Relaxed structures from a DFT study of the I2 stacking fault on (0001) in a random hcp Ru0.917Ti0.083 alloy

They can include metastable forms and reference structures, such as a clean host or a free molecule. Learned potentials proposed many of the starting structures, and made any amorphous part.

The alloy (Ru66Ti6), relaxed in r2SCAN:
72
Lattice="8.1359 -4.6973 0 0 9.3945 0 1.356 0.7829 12.9424" pbc="T T T"
Ti 1.366 0.75 0.936
Ru 5.416 -1.58 1.075
Ru 8.155 -1.569 1.076
Ru 4.057 0.777 1.072
Ru 6.772 0.772 1.066
Ru 2.701 3.131 1.076
Ru 5.422 3.138 1.08
Ru 8.126 3.133 1.067
Ru 1.359 5.472 1.08
Ru 4.066 5.497 1.057
Ru 6.78 5.467 1.088
Ru 2.725 7.813 1.104
Ru 8.151 -3.129 3.213
Ru 4.065 -0.808 3.18
Ru 6.791 -0.79 3.165
Ru 5.454 1.588 3.185
Ru 8.138 1.564 3.168
Ru 1.331 3.915 3.209
Ru 4.087 3.913 3.171
Ru 6.793 3.902 3.188
Ru 2.708 6.262 3.205
Ru 5.43 6.264 3.228
Ru 1.368 8.608 3.219
Ti 2.752 1.593 3.263
Ru 5.406 -1.577 5.331
Ru 4.063 5.477 5.312
Ru 8.145 -1.584 5.358
Ru 1.343 0.778 5.372
Ru 4.062 0.763 5.377
Ti 6.767 0.775 5.362
Ru 2.711 3.144 5.404
Ru 5.424 3.147 5.351
Ru 8.129 3.14 5.377
Ru 1.363 5.471 5.353
Ru 6.775 5.474 5.357
Ru 2.723 7.829 5.376
Ru 8.142 -3.106 7.506
Ru 4.06 -0.79 7.476
Ru 6.791 -0.775 7.504
Ru 2.713 1.566 7.459
Ru 5.421 1.578 7.52
Ru 8.134 1.563 7.497
Ru 1.336 3.919 7.482
Ru 4.083 3.903 7.488
Ru 6.777 3.905 7.468
Ru 2.71 6.258 7.502
Ti 5.432 6.265 7.537
Ru 1.361 8.599 7.486
Ru 8.063 -1.562 9.645
Ru 1.358 0.754 9.618
Ru 4.041 0.782 9.626
Ru 6.805 0.805 9.587
Ru 5.458 3.137 9.644
Ru 8.134 3.125 9.632
Ru 1.333 5.517 9.639
Ru 2.731 7.84 9.609
Ru 5.41 -1.564 9.673
Ti 2.681 3.132 9.659
Ru 4.07 5.499 9.674
Ru 6.782 5.478 9.659
Ru 2.655 -0.031 11.796
Ti 5.42 0.016 11.844
Ru 1.293 2.347 11.838
Ru 4.13 2.415 11.818
Ru 6.805 -2.369 11.892
Ru 8.186 -0.02 11.879
Ru 6.789 2.39 11.876
Ru 2.709 4.72 11.89
Ru 5.415 4.702 11.861
Ru 8.155 4.711 11.886
Ru 1.372 7.039 11.894
Ru 4.028 7.02 11.881

The alloy (Ru66Ti6), relaxed in r2SCAN:
72
Lattice="8.1355 -4.697 0 0 9.3941 0 -1.3559 -0.7828 12.9427" pbc="T T T"
Ru -0.024 4.68 1.042
Ru 6.764 -2.366 1.119
Ru 4.077 -2.341 1.102
Ru 0.018 0.016 1.132
Ru 2.687 0 1.087
Ru 5.389 -0.022 1.08
Ru 1.339 2.312 1.112
Ru 4.096 2.321 1.093
Ru 6.776 2.346 1.077
Ti 2.701 4.69 1.066
Ru 5.428 4.724 1.123
Ru 1.304 7.081 1.11
Ti 6.807 0.823 3.142
Ru 6.783 -3.907 3.25
Ru 2.708 -1.567 3.228
Ru 5.443 -1.559 3.221
Ru 0.002 3.131 3.243
Ru 5.395 3.14 3.235
Ru 1.365 5.502 3.247
Ru 1.359 0.791 3.26
Ru 4.076 0.79 3.256
Ru 2.706 3.123 3.252
Ru 4.076 5.482 3.27
Ru 0.012 7.834 3.252
Ru 2.7 -0.016 5.348
Ru 2.705 4.697 5.323
Ru 6.787 -2.36 5.354
Ru 4.05 -2.348 5.351
Ru -0.014 -0.004 5.377
Ru 1.352 2.349 5.397
Ru 4.082 2.373 5.378
Ru 6.775 2.354 5.383
Ru 0.002 4.692 5.386
Ru 5.43 4.7 5.366
Ru 1.355 7.041 5.381
Ti 5.384 -0.006 5.456
Ru 6.809 -3.902 7.536
Ru 2.707 -1.563 7.518
Ru 1.359 0.777 7.523
Ru 6.799 0.775 7.543
Ru 0.001 3.135 7.498
Ru 2.724 3.123 7.494
Ru 5.425 3.104 7.539
Ti 4.09 5.477 7.547
Ru 0.016 7.833 7.545
Ru 5.444 -1.566 7.582
Ru 4.049 0.784 7.559
Ru 1.361 5.482 7.551
Ru 1.364 7.041 9.638
Ru 6.781 -2.363 9.654
Ru 4.057 -2.345 9.683
Ru -0.019 -0.013 9.687
Ru 2.712 -0.007 9.665
Ru 5.423 0.015 9.66
Ti 1.36 2.34 9.686
Ru 4.081 2.36 9.657
Ru 6.782 2.353 9.657
Ru 0.017 4.694 9.661
Ru 2.715 4.699 9.703
Ru 5.406 4.687 9.667
Ru 6.802 -3.862 11.803
Ru 2.693 -1.556 11.804
Ru 5.443 -1.555 11.789
Ru 6.815 0.728 11.804
Ru 1.354 0.766 11.845
Ru 4.027 0.784 11.787
Ru -0.052 3.14 11.802
Ru 1.348 5.498 11.79
Ru 4.037 5.486 11.797
Ru 0.062 7.819 11.796
Ru 2.735 3.124 11.85
Ti 5.447 3.128 11.861

The alloy (Ru66Ti6), relaxed in r2SCAN:
72
Lattice="8.1355 -4.697 0 0 9.3941 0 0 -1.5657 12.9475" pbc="T T T"
Ru 2.684 -1.564 0.993
Ru 8.113 -1.596 0.973
Ru 5.485 -1.521 1.041
Ru 1.333 0.767 1.01
Ru 4.081 0.79 1.03
Ru 6.755 0.819 0.964
Ru 2.677 3.092 1.011
Ru 1.354 5.517 0.99
Ti 4.094 5.477 1.042
Ru 6.846 -3.872 1.063
Ru 5.403 3.061 1.074
Ru 0.017 7.799 1.067
Ti 0.054 4.714 3.124
Ru 8.114 -4.707 3.247
Ru 6.732 -2.407 3.186
Ru 5.366 -0.009 3.247
Ru 4.042 2.334 3.237
Ru 1.383 7.051 3.229
Ru 4.079 -2.3 3.267
Ru 2.724 -0.006 3.273
Ru 1.367 2.362 3.288
Ru 6.786 2.391 3.257
Ru 2.713 4.672 3.273
Ru 5.467 4.667 3.289
Ru 5.402 -3.134 5.377
Ru 1.346 -0.792 5.406
Ru 4.061 -0.796 5.394
Ru 0.002 1.564 5.391
Ru 2.707 1.563 5.409
Ru 5.439 1.574 5.397
Ru 1.357 3.912 5.398
Ru 4.065 3.911 5.385
Ru 6.782 3.919 5.405
Ru 0.003 6.269 5.414
Ru 2.705 6.251 5.39
Ti 6.756 -0.787 5.453
Ru 4.064 -2.345 7.522
Ru 0.035 0.014 7.517
Ru 2.716 -0.007 7.508
Ru 5.407 -0.006 7.549
Ru 4.077 2.338 7.481
Ru 6.783 2.321 7.546
Ru 1.357 2.354 7.501
Ru 0.012 4.688 7.532
Ti 5.436 4.7 7.516
Ru 1.372 7.046 7.523
Ru 6.794 -2.349 7.561
Ru 2.709 4.702 7.558
Ru 5.421 -3.116 9.722
Ru 8.128 -3.135 9.694
Ru 1.339 -0.794 9.697
Ru 4.069 -0.794 9.718
Ru 6.777 -0.769 9.668
Ti 2.723 1.555 9.696
Ru 5.438 1.573 9.677
Ru 1.367 3.915 9.688
Ru 4.069 3.927 9.732
Ru 6.769 3.911 9.679
Ru 0.009 6.274 9.687
Ru 2.717 6.269 9.665
Ru 4.056 -2.358 11.826
Ru 6.78 -2.335 11.808
Ru 0.019 0.002 11.809
Ru 2.709 -0.008 11.839
Ru 5.413 -0.007 11.799
Ru 8.125 0.004 11.795
Ru 1.366 2.359 11.829
Ru 4.025 2.374 11.843
Ru 2.711 4.701 11.8
Ru 5.424 4.716 11.797
Ru 1.354 7.055 11.816
Ti 6.741 2.362 11.851

The alloy (Ru66Ti6), relaxed in r2SCAN:
72
Lattice="8.1355 -4.697 0 0 9.3941 0 1.3559 -0.7828 12.9417" pbc="T T T"
Ru 6.791 -3.904 1.036
Ru 5.415 -1.558 1.019
Ru 8.131 -1.556 1.03
Ru 1.339 0.77 1.027
Ru 4.066 0.785 1.034
Ru 6.777 0.79 1
Ru 2.688 3.125 1.015
Ru 8.12 3.126 1.029
Ru 1.354 5.464 1.016
Ti 4.083 5.46 1.038
Ru 2.705 7.828 1.038
Ru 5.448 3.101 1.066
Ru 2.717 1.576 3.145
Ru 6.753 3.976 3.149
Ru 5.435 -3.098 3.196
Ru 8.134 -3.094 3.187
Ru 1.37 -0.765 3.188
Ru 4.085 -0.792 3.155
Ru 6.757 -0.822 3.166
Ru 5.374 1.542 3.174
Ti 8.12 1.641 3.159
Ru 1.392 3.903 3.154
Ru 4.046 3.874 3.218
Ru 2.687 6.262 3.211
Ru 6.768 -2.369 5.361
Ru 4.061 -2.345 5.434
Ru 2.707 -0.04 5.419
Ru 5.424 0.001 5.387
Ru 1.332 2.309 5.406
Ru 4.087 2.36 5.44
Ru 6.76 2.391 5.421
Ru 2.751 4.709 5.376
Ru 5.394 4.665 5.365
Ru 8.174 4.661 5.378
Ru 1.404 7.073 5.416
Ti 8.13 -0.062 5.455
Ti 6.808 -3.911 7.525
Ru 5.424 -1.556 7.545
Ru 1.382 0.793 7.549
Ru 4.077 0.776 7.546
Ru 2.701 3.141 7.53
Ru 5.439 3.127 7.538
Ru 2.72 -1.566 7.557
Ru 8.159 -1.565 7.574
Ru 6.775 0.773 7.563
Ru 8.136 3.108 7.554
Ru 1.358 5.469 7.571
Ru 4.069 5.48 7.571
Ti 4.067 2.336 9.643
Ru 4.082 -2.344 9.661
Ru 6.774 -2.329 9.708
Ru 2.695 -0.014 9.683
Ru 5.43 -0.008 9.7
Ru 8.132 0.007 9.678
Ru 1.338 2.334 9.696
Ru 6.798 2.347 9.671
Ru 2.718 4.703 9.677
Ru 5.422 4.707 9.731
Ru 8.125 4.689 9.663
Ru 1.364 7.049 9.673
Ru 6.774 -3.891 11.798
Ru 2.731 -1.559 11.83
Ru 8.143 -1.561 11.84
Ru 6.773 0.78 11.828
Ru 2.716 3.139 11.833
Ti 8.128 3.157 11.848
Ru 1.351 5.473 11.846
Ru 4.062 5.493 11.812
Ru 5.411 -1.565 11.863
Ru 1.382 0.805 11.862
Ru 4.064 0.775 11.871
Ru 5.388 3.147 11.857

The alloy (Ru66Ti6), relaxed in r2SCAN:
72
Lattice="8.1355 -4.697 0 0 9.3941 0 -1.3559 0.7828 12.9431" pbc="T T T"
Ru 5.415 -1.557 1.036
Ru 6.774 0.784 1.033
Ru 2.689 3.114 1.037
Ru 1.366 5.465 1.03
Ti 4.094 5.468 1.046
Ru 6.798 -3.916 1.084
Ru 2.711 -1.556 1.055
Ru 1.348 0.774 1.067
Ru 4.073 0.779 1.06
Ru -0.007 3.131 1.06
Ru 5.446 3.1 1.09
Ru -0.009 7.819 1.05
Ru 5.429 -3.133 3.19
Ru 1.368 -0.779 3.181
Ru 4.082 -0.777 3.192
Ru 6.786 -0.782 3.166
Ru 0.01 1.571 3.18
Ru 2.72 1.566 3.171
Ru 5.433 1.562 3.179
Ru 1.354 3.909 3.171
Ru 4.058 3.917 3.177
Ru 6.762 3.914 3.176
Ti 0.032 6.275 3.158
Ru 2.729 6.279 3.189
Ru 6.799 -3.901 5.33
Ru 5.44 -1.574 5.316
Ru 1.341 0.764 5.31
Ru 4.034 0.76 5.337
Ru -0.007 3.13 5.305
Ru 2.734 3.142 5.314
Ru 5.399 3.141 5.321
Ru 4.076 5.432 5.273
Ru 2.665 7.85 5.3
Ru 0.029 7.871 5.348
Ru 1.429 5.479 5.384
Ti 6.74 0.732 5.484
Ti 4.077 -2.345 7.51
Ru 6.838 -2.317 7.542
Ru 1.362 2.328 7.549
Ru 4.064 2.336 7.548
Ru 2.713 4.673 7.505
Ru 1.283 7.017 7.55
Ru -0.006 9.387 7.549
Ru 2.713 0.017 7.576
Ru 5.397 0.017 7.606
Ru 6.776 2.374 7.585
Ru 0.01 4.702 7.572
Ru 5.451 4.675 7.596
Ru 1.367 -0.783 9.702
Ru 4.054 -0.773 9.72
Ru 6.751 -0.796 9.706
Ru -0.018 1.563 9.709
Ru 2.715 1.572 9.706
Ru 5.414 1.58 9.739
Ti 1.346 3.91 9.671
Ru 4.075 3.919 9.678
Ru 6.788 3.913 9.712
Ru 0.002 6.275 9.713
Ru 2.711 6.275 9.732
Ru 5.411 6.26 9.691
Ru 4.061 -2.331 11.798
Ru 6.804 -2.33 11.846
Ru 0.017 0.009 11.811
Ru 5.427 -0.003 11.834
Ru 4.054 2.352 11.817
Ru -0.005 4.692 11.84
Ru 2.679 4.715 11.849
Ti 5.414 4.722 11.816
Ru 1.351 7.053 11.804
Ru 2.704 0.007 11.864
Ru 1.354 2.336 11.86
Ru 6.773 2.339 11.859

The alloy (Ru66Ti6), relaxed in r2SCAN:
72
Lattice="8.1355 -4.697 0 0 9.3941 0 0 1.5657 12.9463" pbc="T T T"
Ru 5.408 -1.557 1.024
Ru 1.348 0.772 1.043
Ru 4.062 0.778 1.041
Ru 6.773 0.785 1.022
Ru 2.694 3.118 1.032
Ru 8.121 3.127 1.042
Ru 1.36 5.457 1.009
Ti 4.1 5.456 1.029
Ru 0.003 3.132 1.057
Ru 5.439 3.102 1.094
Ru 6.8 5.487 1.071
Ru 2.707 7.836 1.058
Ti 0.048 6.292 3.138
Ru 4.07 -0.781 3.2
Ru 6.784 -0.789 3.174
Ru 0.005 1.573 3.205
Ru 2.716 1.567 3.213
Ru 5.435 1.563 3.199
Ru 1.354 3.903 3.203
Ru 4.051 3.912 3.221
Ru 6.752 3.921 3.177
Ru 2.728 6.276 3.21
Ru 5.427 6.265 3.248
Ru 1.369 8.622 3.228
Ru 5.397 -1.566 5.335
Ru 1.348 0.785 5.324
Ru 4.057 0.775 5.328
Ru 0.004 3.131 5.336
Ru 2.702 3.125 5.329
Ru 8.119 3.121 5.332
Ru 5.436 3.158 5.343
Ru 4.069 5.475 5.307
Ru 6.782 5.478 5.334
Ru 2.711 7.83 5.34
Ti 6.735 0.77 5.437
Ru 1.342 5.462 5.354
Ru 4.048 -0.757 7.447
Ru 1.341 3.91 7.448
Ru 6.803 -0.797 7.53
Ru 0.007 1.58 7.482
Ru 2.721 1.576 7.485
Ru 5.39 1.575 7.521
Ru 4.063 3.853 7.452
Ru 6.782 3.879 7.466
Ti 5.418 6.239 7.542
Ru 0.066 6.279 7.513
Ru 2.672 6.297 7.459
Ru 1.369 8.611 7.493
Ru 6.811 -2.297 9.691
Ru 2.69 -0.005 9.724
Ru 5.468 -0.002 9.696
Ru 8.104 0.001 9.739
Ru 1.321 2.327 9.729
Ru 4.085 2.33 9.719
Ru 6.757 2.358 9.739
Ru 5.458 4.641 9.705
Ti 2.762 4.704 9.655
Ru 1.365 7.084 9.705
Ru 0.021 9.389 9.697
Ru 4.078 7.104 9.755
Ru 4.027 5.498 11.849
Ti 6.749 5.505 11.836
Ru 2.715 7.824 11.833
Ru 5.419 -1.551 11.851
Ru 1.364 0.785 11.856
Ru 4.064 0.779 11.891
Ru 6.784 0.778 11.86
Ru 0.023 3.137 11.858
Ru 2.713 3.123 11.869
Ru 5.407 3.129 11.851
Ru 8.125 3.129 11.877
Ru 1.366 5.475 11.865

The alloy (Ru66Ti6), relaxed in r2SCAN:
72
Lattice="8.1355 -4.697 0 0 9.3941 0 1.3559 0.7828 12.9475" pbc="T T T"
Ru 1.347 0.775 1.042
Ru 6.774 0.79 1.038
Ti 4.111 5.444 1.021
Ru 5.408 -1.555 1.067
Ru 8.137 -1.554 1.087
Ru 4.062 0.779 1.073
Ru 2.698 3.124 1.089
Ru 5.443 3.114 1.094
Ru 8.122 3.133 1.053
Ru 1.379 5.462 1.055
Ru 6.794 5.491 1.1
Ru 2.711 7.827 1.092
Ti 8.175 1.594 3.117
Ru 8.147 -3.119 3.206
Ru 4.067 -0.782 3.182
Ru 6.789 -0.786 3.161
Ru 2.713 1.567 3.201
Ru 5.434 1.57 3.204
Ru 1.358 3.902 3.204
Ru 4.06 3.909 3.205
Ru 6.752 3.923 3.174
Ru 2.732 6.287 3.214
Ru 5.43 6.263 3.244
Ru 1.372 8.624 3.205
Ru 5.399 -1.568 5.342
Ru 1.346 0.778 5.337
Ru 4.05 0.769 5.347
Ru 4.062 5.471 5.299
Ru 8.138 -1.577 5.352
Ru 2.704 3.132 5.386
Ru 8.131 3.13 5.366
Ru 5.431 3.157 5.368
Ru 1.355 5.471 5.375
Ru 6.786 5.476 5.36
Ru 2.708 7.828 5.385
Ti 6.739 0.767 5.453
Ru 8.16 -3.117 7.5
Ru 4.065 -0.785 7.465
Ru 6.798 -0.791 7.515
Ru 2.714 1.567 7.485
Ru 5.405 1.568 7.523
Ru 8.148 1.563 7.499
Ru 1.351 3.916 7.462
Ru 4.07 3.901 7.473
Ru 6.775 3.89 7.47
Ti 5.45 6.25 7.518
Ru 2.716 6.263 7.504
Ru 1.363 8.609 7.49
Ru 1.38 0.757 9.604
Ru 4.051 0.762 9.637
Ru 6.79 0.792 9.596
Ru 8.146 3.11 9.629
Ru 1.34 5.51 9.642
Ru 6.77 5.487 9.648
Ru 2.693 7.827 9.61
Ru 5.423 -1.559 9.685
Ru 8.082 -1.596 9.661
Ti 2.713 3.128 9.668
Ru 5.466 3.157 9.66
Ru 4.066 5.504 9.673
Ru 6.796 -2.283 11.827
Ru 5.351 4.648 11.814
Ti 8.091 4.735 11.816
Ru 4.047 7.054 11.824
Ru 2.748 0.023 11.865
Ru 5.426 0.008 11.906
Ru 8.156 -0.021 11.866
Ru 4.094 2.326 11.902
Ru 6.735 2.322 11.868
Ru 1.339 2.376 11.903
Ru 2.722 4.727 11.871
Ru 1.383 7.026 11.903
